Relaxed structures from a DFT study of gaseous PH2Me; name: methylphosphine

They can include metastable forms and fragments. An ion may have rearranged or come apart. Learned potentials proposed many of the starting structures.

The neutral form of PH2Me (1 C, 5 H and 1 P atoms, singlet), relaxed in ωB97X-D3(BJ):
7
pbc="F F F"
P 0.573 -0.409 -0.962
H -0.296 -1.528 -0.984
H -0.274 0.376 -1.781
C 0.058 0.282 0.675
H 0.471 -0.346 1.467
H -1.022 0.346 0.799
H 0.49 1.279 0.786

The cation of PH2Me (1 C, 5 H and 1 P atoms, charge +1, doublet), relaxed in ωB97X-D3(BJ):
7
pbc="F F F"
P 0.08 -0.389 -0.939
H -0.532 -1.648 -0.993
H -0.527 0.468 -1.868
C 0.232 0.29 0.704
H 0.763 -0.417 1.344
H -0.782 0.454 1.093
H 0.767 1.241 0.659
